Relaxed surfaces of As (P-3m1)

Miller indices refer to the conventional cell with roughly a = 3.6 Å, c = 4.2 Å. A slab's termination, or an adsorbate's site, needn't be the most stable one. Unless it was free, the lattice is the bulk crystal's, which may come from another functional.

A (0001) slab (As6), relaxed in r2SCAN+rVV10:
6
Lattice="3.5864 0 0 -1.7932 3.1059 0 0 0 24.3146" pbc="T T F"
As 1.793 1.035 6.839
As 0 2.071 8.206
As 1.793 1.035 11.474
As 0 2.071 12.841
As 1.793 1.035 16.108
As 0 2.071 17.475
